Relaxed structures from a DFT study of Ti on W's site at the 1/2⟨111⟩ 71° mixed dislocation in W (Im-3m)

They can include metastable forms and reference structures, such as a clean host or a free molecule. Learned potentials proposed many of the starting structures, and made any amorphous part.

The defect in the dipole's cell (TiW608), relaxed in PBEsol with the first 411 atoms held:
609
Lattice="37.532 0 -0.4553 1.2473 31.2353 0.4388 0 0 8.1959" pbc="T T T"
W 36.922 8.81 -0.157
W 25.342 1.913 -0.13
W 33.29 2.059 -0.055
W 29.279 4.149 -0.1
W 21.42 4.219 -0.142
W 37.208 4.397 -0.07
W 25.363 6.362 -0.116
W 33.159 6.452 -0.11
W 17.566 6.561 -0.118
W 29.231 8.595 -0.12
W 21.526 8.669 -0.101
W 17.797 11.057 -0.054
W 37.399 0.061 0.01
W 13.908 8.953 -0.039
W 6.756 9.249 0.12
W 10.371 11.446 0.058
W 6.653 13.708 0.131
W 2.994 11.273 0.212
W 22.564 31.059 0.244
W 3.523 6.744 0.343
W 30.574 30.956 0.372
W 3.838 2.419 0.469
W 34.691 28.949 0.456
W 7.911 0.322 0.568
W 7.907 4.784 0.565
W 15.943 0.062 0.672
W 20.04 2.066 0.737
W 11.978 2.424 0.666
W 35.546 11.012 0.735
W 27.98 1.911 0.811
W 24.043 4.155 0.781
W 31.907 4.207 0.823
W 16.131 4.413 0.751
W 27.957 6.356 0.797
W 20.171 6.474 0.792
W 35.771 6.537 0.798
W 12.288 6.76 0.789
W 24.091 8.611 0.802
W 31.803 8.641 0.783
W 16.423 8.842 0.838
W 20.313 10.959 0.836
W 35.968 2.169 0.872
W 12.826 11.303 0.92
W 16.62 13.393 0.892
W 16.709 17.959 0.935
W 9.076 9.259 1.008
W 9.16 13.718 0.997
W 12.926 15.843 0.955
W 9.161 18.182 1.005
W 5.337 20.39 1.029
W 12.977 20.359 0.983
W 1.452 22.523 1.033
W 16.852 22.491 0.982
W 9.16 22.655 1.008
W 13.052 24.835 1.013
W 5.264 24.85 1.003
W 1.271 26.945 0.972
W 17.036 26.93 1.043
W 9.16 27.111 1.008
W 5.193 29.272 0.968
W 13.122 29.267 1.047
W 5.451 11.428 1.072
W 1.678 13.475 1.123
W 5.385 15.907 1.051
W 1.591 18.018 1.079
W 21.138 28.942 1.104
W 1.912 8.925 1.174
W 25.244 30.956 1.188
W 2.36 4.516 1.311
W 6.277 6.861 1.318
W 33.258 31.059 1.315
W 2.561 0.18 1.399
W 6.558 2.53 1.437
W 37.383 29.07 1.386
W 10.575 0.283 1.526
W 14.682 2.297 1.61
W 10.719 4.663 1.593
W 22.698 1.971 1.667
W 30.627 1.967 1.747
W 26.66 4.128 1.707
W 18.784 4.309 1.671
W 34.549 4.293 1.742
W 22.768 6.404 1.702
W 30.556 6.389 1.712
W 14.949 6.658 1.708
W 26.66 8.584 1.707
W 18.968 8.748 1.732
W 34.368 8.715 1.682
W 11.452 9.096 1.848
W 15.3 11.17 1.795
W 15.421 15.735 1.838
W 7.911 11.514 1.931
W 11.654 13.638 1.864
W 7.902 15.95 1.929
W 11.69 18.141 1.892
W 15.507 20.279 1.878
W 7.886 20.421 1.924
W 4.017 22.598 1.932
W 11.729 22.629 1.912
W 15.649 24.765 1.923
W 7.863 24.883 1.917
W 3.912 27.032 1.891
W 11.777 27.084 1.933
W 7.839 29.327 1.903
W 4.376 9.074 2.019
W 4.16 13.613 1.998
W 4.102 18.114 1.963
W 15.78 29.173 1.978
W 19.877 31.177 2.043
W 0.517 11.131 2.072
W 27.909 30.916 2.146
W 0.861 6.637 2.158
W 35.952 31.177 2.249
W 5.245 0.282 2.342
W 1.129 2.289 2.257
W 5.096 4.655 2.27
W 9.261 2.533 2.429
W 13.256 0.18 2.469
W 17.369 2.176 2.541
W 9.531 6.867 2.54
W 25.342 1.913 2.602
W 29.279 4.149 2.632
W 21.42 4.219 2.59
W 13.451 4.529 2.555
W 25.363 6.362 2.616
W 33.159 6.452 2.622
W 17.566 6.561 2.614
W 29.231 8.595 2.612
W 21.526 8.669 2.631
W 36.922 8.81 2.575
W 37.399 0.061 2.742
W 33.29 2.059 2.677
W 37.208 4.397 2.662
W 13.908 8.953 2.693
W 17.797 11.057 2.678
W 14.137 13.515 2.74
W 10.371 11.446 2.79
W 10.42 15.925 2.807
W 14.206 18.062 2.78
W 6.628 18.173 2.849
W 10.435 20.409 2.82
W 6.588 22.644 2.835
W 14.294 22.57 2.815
W 2.66 24.786 2.824
W 10.456 24.877 2.831
W 6.541 27.09 2.815
W 2.529 29.18 2.769
W 10.478 29.326 2.844
W 6.756 9.249 2.852
W 2.994 11.273 2.944
W 6.653 13.708 2.863
W 2.88 15.809 2.904
W 2.798 20.323 2.869
W 14.401 27.02 2.856
W 18.451 29.062 2.905
W 22.564 31.059 2.976
W 3.523 6.744 3.075
W 30.574 30.956 3.104
W 3.838 2.419 3.201
W 34.69 28.949 3.188
W 7.911 0.322 3.3
W 7.907 4.784 3.297
W 15.943 0.062 3.404
W 11.978 2.424 3.398
W 27.98 1.911 3.543
W 20.04 2.066 3.469
W 24.043 4.155 3.513
W 16.131 4.413 3.483
W 27.957 6.356 3.529
W 20.171 6.474 3.524
W 35.771 6.537 3.53
W 12.288 6.76 3.521
W 24.091 8.611 3.534
W 31.803 8.641 3.515
W 35.546 11.012 3.467
W 35.968 2.169 3.604
W 31.907 4.207 3.555
W 16.423 8.842 3.57
W 20.313 10.959 3.568
W 16.62 13.393 3.624
W 9.076 9.259 3.741
W 12.826 11.303 3.652
W 9.16 13.718 3.729
W 12.926 15.843 3.687
W 16.709 17.959 3.667
W 9.161 18.182 3.737
W 12.977 20.359 3.715
W 16.852 22.491 3.714
W 9.16 22.655 3.74
W 13.052 24.835 3.745
W 5.264 24.85 3.735
W 1.271 26.945 3.704
W 9.16 27.111 3.74
W 5.193 29.272 3.7
W 5.451 11.428 3.804
W 5.385 15.907 3.783
W 1.591 18.018 3.811
W 5.337 20.39 3.761
W 1.452 22.523 3.765
W 17.036 26.93 3.775
W 21.138 28.942 3.835
W 13.122 29.267 3.779
W 1.912 8.925 3.906
W 1.678 13.475 3.855
W 25.244 30.956 3.92
W 2.36 4.516 4.043
W 6.277 6.861 4.05
W 33.258 31.059 4.047
W 2.561 0.18 4.131
W 37.383 29.07 4.118
W 6.558 2.53 4.169
W 10.576 0.283 4.258
W 14.682 2.297 4.342
W 10.719 4.663 4.325
W 22.698 1.971 4.399
W 26.66 4.128 4.439
W 18.784 4.309 4.403
W 22.768 6.404 4.434
W 30.556 6.389 4.444
W 14.949 6.658 4.44
W 26.66 8.584 4.439
W 34.368 8.715 4.414
W 30.627 1.967 4.479
W 34.549 4.293 4.474
W 18.968 8.748 4.464
W 15.3 11.17 4.526
W 11.452 9.096 4.58
W 11.655 13.638 4.596
W 15.421 15.735 4.57
W 11.69 18.141 4.624
W 15.507 20.279 4.61
W 11.729 22.629 4.644
W 7.863 24.883 4.649
W 3.912 27.032 4.623
W 7.839 29.327 4.635
W 7.911 11.514 4.663
W 4.16 13.613 4.73
W 7.902 15.95 4.661
W 4.102 18.114 4.695
W 7.886 20.421 4.656
W 4.017 22.598 4.664
W 15.649 24.765 4.655
W 11.777 27.084 4.665
W 15.78 29.173 4.71
W 4.376 9.074 4.751
W 0.517 11.131 4.804
W 19.877 31.177 4.775
W 0.861 6.637 4.89
W 27.908 30.916 4.878
W 1.129 2.289 4.989
W 5.096 4.655 5.002
W 35.952 31.177 4.981
W 5.245 0.282 5.074
W 13.256 0.18 5.201
W 9.261 2.533 5.161
W 25.342 1.913 5.334
W 17.369 2.176 5.273
W 21.42 4.219 5.322
W 13.451 4.529 5.287
W 25.363 6.362 5.348
W 17.566 6.561 5.346
W 9.53 6.866 5.272
W 29.231 8.595 5.344
W 36.922 8.81 5.307
W 33.29 2.059 5.409
W 29.279 4.149 5.364
W 37.207 4.397 5.394
W 33.159 6.452 5.354
W 21.526 8.669 5.363
W 13.908 8.953 5.425
W 17.797 11.057 5.41
W 37.399 0.061 5.474
W 10.371 11.446 5.522
W 14.137 13.515 5.472
W 10.42 15.925 5.539
W 14.206 18.062 5.511
W 14.294 22.57 5.547
W 6.541 27.09 5.547
W 2.529 29.18 5.501
W 6.756 9.249 5.584
W 6.653 13.708 5.595
W 2.88 15.809 5.636
W 6.628 18.173 5.581
W 2.798 20.323 5.601
W 10.435 20.409 5.552
W 6.588 22.644 5.567
W 2.66 24.786 5.556
W 10.456 24.877 5.563
W 14.401 27.02 5.588
W 18.451 29.062 5.637
W 10.478 29.326 5.576
W 2.994 11.273 5.676
W 22.564 31.059 5.708
W 3.523 6.744 5.807
W 30.574 30.956 5.836
W 3.838 2.419 5.933
W 34.69 28.949 5.92
W 7.911 0.322 6.032
W 7.907 4.784 6.029
W 15.943 0.062 6.136
W 11.978 2.424 6.13
W 20.04 2.066 6.201
W 24.043 4.155 6.245
W 16.131 4.413 6.215
W 31.803 8.641 6.246
W 35.546 11.012 6.199
W 27.98 1.911 6.275
W 35.968 2.169 6.336
W 31.907 4.207 6.287
W 27.957 6.356 6.261
W 20.171 6.474 6.256
W 35.771 6.537 6.262
W 12.288 6.76 6.253
W 24.091 8.611 6.266
W 16.423 8.842 6.302
W 20.313 10.959 6.3
W 12.826 11.303 6.384
W 16.62 13.393 6.356
W 12.926 15.843 6.419
W 16.709 17.959 6.399
W 12.977 20.359 6.447
W 16.852 22.491 6.446
W 1.271 26.945 6.436
W 5.193 29.272 6.432
W 9.076 9.26 6.472
W 5.451 11.428 6.536
W 9.16 13.718 6.46
W 5.385 15.907 6.515
W 1.591 18.018 6.543
W 9.161 18.182 6.469
W 5.337 20.39 6.493
W 1.452 22.523 6.497
W 9.16 22.655 6.472
W 13.052 24.835 6.477
W 5.264 24.85 6.467
W 17.036 26.93 6.507
W 9.16 27.111 6.472
W 13.122 29.267 6.511
W 1.912 8.925 6.638
W 1.678 13.475 6.587
W 21.138 28.942 6.567
W 25.244 30.956 6.652
W 2.36 4.516 6.775
W 6.277 6.861 6.782
W 33.258 31.059 6.779
W 2.561 0.18 6.863
W 6.558 2.53 6.901
W 37.383 29.07 6.85
W 10.575 0.283 6.99
W 22.698 1.971 7.132
W 14.682 2.297 7.074
W 18.784 4.309 7.135
W 10.719 4.663 7.057
W 34.368 8.715 7.146
W 30.627 1.967 7.211
W 26.66 4.128 7.171
W 34.549 4.293 7.206
W 22.768 6.404 7.166
W 30.556 6.389 7.176
W 14.949 6.658 7.172
W 26.66 8.584 7.171
W 18.968 8.748 7.196
W 11.452 9.096 7.312
W 15.3 11.17 7.259
W 11.654 13.638 7.328
W 15.421 15.735 7.302
W 15.507 20.279 7.342
W 7.911 11.514 7.395
W 7.902 15.95 7.393
W 4.102 18.114 7.427
W 11.69 18.141 7.356
W 7.886 20.421 7.388
W 4.017 22.598 7.396
W 11.729 22.629 7.376
W 15.649 24.765 7.387
W 7.863 24.883 7.381
W 3.912 27.032 7.355
W 11.777 27.084 7.397
W 15.78 29.173 7.442
W 7.839 29.327 7.367
W 4.376 9.074 7.483
W 0.517 11.131 7.536
W 4.16 13.613 7.462
W 19.877 31.177 7.507
W 0.861 6.637 7.622
W 27.909 30.916 7.61
W 1.129 2.289 7.721
W 5.096 4.655 7.734
W 35.952 31.177 7.713
W 5.245 0.282 7.806
W 13.256 0.18 7.933
W 9.261 2.532 7.893
W 17.369 2.176 8.005
W 13.451 4.529 8.019
W 9.531 6.866 8.004
W 14.137 13.515 8.204
W 14.206 18.062 8.244
W 2.529 29.18 8.234
W 10.42 15.925 8.271
W 6.628 18.173 8.313
W 2.798 20.323 8.333
W 10.435 20.409 8.284
W 6.588 22.644 8.299
W 14.294 22.57 8.279
W 2.66 24.786 8.288
W 10.456 24.877 8.295
W 14.401 27.02 8.32
W 6.541 27.09 8.279
W 10.478 29.326 8.308
W 2.88 15.809 8.368
W 18.451 29.062 8.369
W 33.022 10.915 -0.154
W 36.725 13.341 -0.214
W 25.385 10.83 -0.106
W 29.192 13.067 -0.135
W 21.614 13.177 -0.065
W 26.289 24.373 0.166
W 22.369 26.709 0.159
W 26.559 28.706 0.285
W 30.724 26.583 0.446
W 35.3 20.107 0.642
W 34.958 24.601 0.556
W 35.431 15.555 0.689
W 31.657 17.627 0.715
W 31.437 22.163 0.691
W 27.934 10.819 0.79
W 24.131 13.1 0.823
W 31.717 13.126 0.75
W 27.919 15.288 0.785
Ti 27.91 19.726 0.783
W 20.401 15.505 0.876
W 24.17 17.602 0.851
W 20.524 20.069 0.92
W 24.376 22.142 0.869
W 20.872 24.58 1.006
W 25.102 26.576 1.119
W 29.262 28.708 1.278
W 29.543 24.378 1.403
W 33.459 26.722 1.403
W 37.806 20.226 1.523
W 33.904 22.312 1.537
W 37.581 24.701 1.46
W 34.229 13.221 1.635
W 37.92 15.685 1.569
W 34.139 17.764 1.589
W 30.362 19.807 1.638
W 30.483 10.848 1.685
W 22.843 10.88 1.73
W 26.659 13.058 1.709
W 30.435 15.331 1.665
W 26.663 17.521 1.719
W 26.752 21.98 1.703
W 19.112 13.28 1.779
W 22.897 15.397 1.758
W 19.202 17.847 1.822
W 22.998 19.936 1.799
W 19.399 22.396 1.876
W 23.533 24.477 1.923
W 19.689 26.826 1.963
W 23.842 28.815 2.048
W 27.912 26.454 2.149
W 31.981 28.82 2.246
W 36.144 26.841 2.329
W 36.429 22.427 2.415
W 32.297 24.494 2.371
W 36.725 13.341 2.518
W 32.939 15.43 2.541
W 36.626 17.897 2.471
W 32.814 19.965 2.496
W 25.385 10.83 2.626
W 33.022 10.916 2.577
W 29.192 13.066 2.597
W 25.405 15.32 2.636
W 29.162 17.536 2.579
W 29.062 21.981 2.589
W 21.614 13.177 2.666
W 17.911 15.62 2.723
W 21.685 17.724 2.707
W 25.458 19.794 2.656
W 18.025 20.183 2.769
W 21.914 22.286 2.755
W 18.255 24.678 2.831
W 26.285 24.368 2.899
W 22.369 26.709 2.891
W 26.559 28.706 3.016
W 30.724 26.583 3.178
W 34.958 24.601 3.287
W 35.431 15.555 3.421
W 31.659 17.623 3.448
W 35.301 20.107 3.372
W 31.441 22.167 3.425
W 27.934 10.819 3.522
W 31.718 13.124 3.483
W 27.921 15.286 3.518
W 27.909 19.725 3.521
W 24.13 13.098 3.554
W 20.401 15.504 3.608
W 24.166 17.602 3.584
W 24.37 22.142 3.6
W 20.522 20.069 3.653
W 20.872 24.58 3.738
W 25.1 26.576 3.851
W 29.261 28.708 4.01
W 29.544 24.377 4.132
W 33.46 26.722 4.135
W 37.581 24.701 4.192
W 37.92 15.685 4.301
W 34.14 17.764 4.32
W 37.804 20.226 4.255
W 33.906 22.312 4.268
W 30.483 10.848 4.417
W 26.659 13.058 4.439
W 34.23 13.221 4.366
W 30.435 15.331 4.397
W 26.66 17.519 4.45
W 30.37 19.811 4.37
W 26.746 21.984 4.434
W 22.843 10.88 4.462
W 19.112 13.28 4.511
W 22.896 15.396 4.489
W 22.997 19.936 4.53
W 19.201 17.846 4.554
W 19.398 22.396 4.608
W 23.533 24.478 4.655
W 19.689 26.826 4.695
W 23.842 28.814 4.78
W 27.912 26.454 4.881
W 31.981 28.82 4.978
W 36.43 22.428 5.147
W 32.296 24.494 5.105
W 36.144 26.841 5.061
W 36.627 17.897 5.204
W 32.824 19.965 5.23
W 33.022 10.916 5.31
W 29.192 13.067 5.331
W 36.725 13.341 5.25
W 32.938 15.43 5.275
W 29.167 17.528 5.313
W 29.063 21.994 5.327
W 25.385 10.829 5.358
W 21.613 13.177 5.399
W 25.401 15.313 5.369
W 21.686 17.725 5.44
W 25.449 19.794 5.391
W 17.911 15.62 5.455
W 18.025 20.182 5.501
W 21.915 22.285 5.488
W 26.289 24.372 5.634
W 18.255 24.678 5.564
W 22.369 26.709 5.623
W 26.559 28.706 5.748
W 30.725 26.584 5.91
W 34.958 24.601 6.019
W 35.302 20.107 6.105
W 31.718 13.124 6.215
W 27.916 15.286 6.247
W 35.431 15.554 6.152
W 31.66 17.627 6.178
W 27.91 19.725 6.24
W 31.444 22.164 6.156
W 27.934 10.819 6.254
W 24.13 13.098 6.286
W 20.401 15.505 6.34
W 24.168 17.598 6.313
W 24.373 22.145 6.331
W 20.523 20.069 6.385
W 20.872 24.58 6.47
W 25.101 26.575 6.583
W 29.262 28.708 6.742
W 29.546 24.374 6.866
W 37.581 24.701 6.924
W 33.46 26.722 6.868
W 37.92 15.685 7.033
W 37.805 20.226 6.987
W 33.907 22.313 7.002
W 30.483 10.848 7.149
W 34.229 13.221 7.099
W 30.431 15.337 7.129
W 34.141 17.764 7.053
W 30.361 19.811 7.105
W 22.843 10.88 7.194
W 26.659 13.057 7.173
W 19.112 13.28 7.243
W 22.895 15.396 7.223
W 26.665 17.527 7.184
W 26.748 21.971 7.173
W 19.202 17.846 7.287
W 23.006 19.935 7.264
W 19.399 22.396 7.341
W 23.532 24.478 7.388
W 19.689 26.826 7.427
W 23.842 28.815 7.512
W 27.913 26.455 7.614
W 31.982 28.82 7.71
W 32.296 24.493 7.836
W 36.144 26.841 7.793
W 36.626 17.898 7.936
W 36.429 22.427 7.879
W 32.938 15.431 8.005
W 29.165 17.53 8.045
W 32.823 19.966 7.961
W 25.401 15.313 8.1
W 25.457 19.79 8.123
W 29.058 21.991 8.059
W 17.911 15.62 8.187
W 21.688 17.725 8.171
W 18.024 20.183 8.233
W 21.917 22.284 8.219
W 18.255 24.677 8.295
